Relaxed structures: Cmcm ScSi(010) on Amm2 BaTiO3(010)

3 cells of ScSi(010) on 2 of BaTiO3(010), with [100] along [100]; the film is strained by +3.4% and −0.4% in the plane and −0.2% along its normal. The learned potential PET-MAD placed the film on the substrate, for up to three pairs of terminations. DFT then relaxed up to 6 Å on each side of the interface, with the rest of the substrate held and the rest of the film rigid, and the same atoms of each slab alone.

The interface (14 Ba, 42 O, 18 Sc, 18 Si and 14 Ti atoms), relaxed in r2SCAN+rVV10:
106
Lattice="3.9716 0 0 0 11.3665 0 0 0 48" pbc="T T F"
O 1.984 1.417 7.052
O 1.984 7.101 7.052
Ba 0.003 0.006 8.112
Ba 0.003 5.689 8.112
O 3.967 3.015 8.21
O 3.967 8.698 8.21
Ti 1.995 2.628 8.295
Ti 1.995 8.311 8.295
O 1.982 4.432 9.596
O 1.982 10.115 9.596
O 1.986 1.513 9.715
O 1.986 7.196 9.715
O 3.968 0.065 11.045
Ti 1.992 5.599 11.041
O 3.968 5.748 11.045
Ti 1.992 11.283 11.041
Ba 0.003 2.854 11.095
Ba 0.003 8.537 11.095
O 1.986 1.513 12.505
O 1.986 4.354 12.459
O 1.986 7.196 12.505
O 1.986 10.038 12.459
Ba 0 0.007 13.899
Ti 1.986 2.783 13.899
O 0 2.919 13.899
Ba 0 5.691 13.899
Ti 1.986 8.466 13.899
O 0 8.603 13.899
O 1.986 1.513 15.293
O 1.986 4.354 15.339
O 1.986 7.196 15.293
O 1.986 10.038 15.339
O 0 0.078 16.733
Ba 0 2.849 16.733
Ti 1.986 5.625 16.733
O 0 5.761 16.733
Ba 0 8.532 16.733
Ti 1.986 11.308 16.733
O 1.986 4.354 18.127
O 1.986 10.038 18.127
O 1.986 1.513 18.173
O 1.986 7.196 18.173
Ba 0 0.007 19.567
Ti 1.986 2.783 19.567
O 0 2.919 19.567
Ba 0 5.691 19.567
Ti 1.986 8.466 19.567
O 0 8.603 19.567
O 1.991 1.492 20.979
O 1.992 7.191 20.969
O 1.992 10.039 21.045
O 1.99 4.333 21.07
Ba 3.961 8.574 22.309
Ti 1.954 0.032 22.37
O 0.026 0.098 22.427
Ba 3.956 2.894 22.418
Ti 1.939 5.617 22.442
O 0.031 5.766 22.463
O 2.009 1.569 23.8
O 2.002 7.197 23.816
O 2.012 4.438 23.936
O 2.015 10.149 23.901
Ti 1.927 8.541 24.995
O 0.042 8.729 25.07
Ti 1.898 2.763 25.236
Ba 3.965 0.082 25.253
O 0.063 3 25.273
Ba 3.954 5.837 25.393
O 2.003 1.385 26.527
O 2.039 7.657 26.608
Sc 2.017 0.988 28.47
Sc 2.024 8.287 28.469
Sc 2.021 4.611 28.716
Si 0.034 10.331 29.02
Si 0.033 2.778 29.183
Si 0.036 6.457 29.181
Si 0.034 0.824 30.676
Si 0.035 8.434 30.662
Si 0.034 4.622 30.787
Sc 2.019 2.718 31.314
Sc 2.021 6.526 31.305
Sc 2.02 10.315 31.251
Sc 0.034 0.837 33.477
Sc 0.034 4.625 33.477
Sc 0.034 8.414 33.477
Si 2.02 2.732 34.057
Si 2.02 6.521 34.057
Si 2.02 10.31 34.057
Si 2.02 0.837 35.638
Si 2.02 4.626 35.638
Si 2.02 8.415 35.638
Sc 0.034 2.731 36.218
Sc 0.034 6.52 36.218
Sc 0.034 10.309 36.218
Sc 2.019 0.836 38.375
Sc 2.019 4.625 38.375
Sc 2.019 8.414 38.375
Si 0.033 2.733 38.971
Si 0.033 6.522 38.971
Si 0.033 10.31 38.971
Si 0.034 0.839 40.541
Si 0.034 4.628 40.541
Si 0.034 8.417 40.541
Sc 2.019 2.734 40.991
Sc 2.019 6.523 40.991
Sc 2.019 10.312 40.991

The strained slab of Cmcm ScSi(010) alone (18 Sc and 18 Si atoms), relaxed in r2SCAN+rVV10:
36
Lattice="3.9716 0 0 0 11.3665 0 0 0 25.6" pbc="T T F"
Sc 2.008 0.854 6.631
Sc 2.008 4.643 6.631
Sc 2.008 8.431 6.631
Si 0.023 2.748 7.026
Si 0.023 6.537 7.026
Si 0.023 10.326 7.026
Si 0.023 0.854 8.673
Si 0.023 4.642 8.673
Si 0.023 8.431 8.673
Sc 2.008 2.748 9.238
Sc 2.008 6.537 9.238
Sc 2.008 10.326 9.238
Sc 0.022 0.851 11.431
Sc 0.022 4.64 11.431
Sc 0.022 8.429 11.431
Si 2.008 2.747 12.011
Si 2.008 6.536 12.011
Si 2.008 10.324 12.011
Si 2.008 0.852 13.592
Si 2.008 4.641 13.592
Si 2.008 8.43 13.592
Sc 0.022 2.746 14.172
Sc 0.022 6.534 14.172
Sc 0.022 10.323 14.172
Sc 2.008 0.851 16.329
Sc 2.008 4.639 16.329
Sc 2.008 8.428 16.329
Si 0.021 2.748 16.925
Si 0.021 6.536 16.925
Si 0.021 10.325 16.925
Si 0.023 0.854 18.495
Si 0.023 4.643 18.495
Si 0.023 8.431 18.495
Sc 2.008 2.749 18.945
Sc 2.008 6.538 18.945
Sc 2.008 10.327 18.945
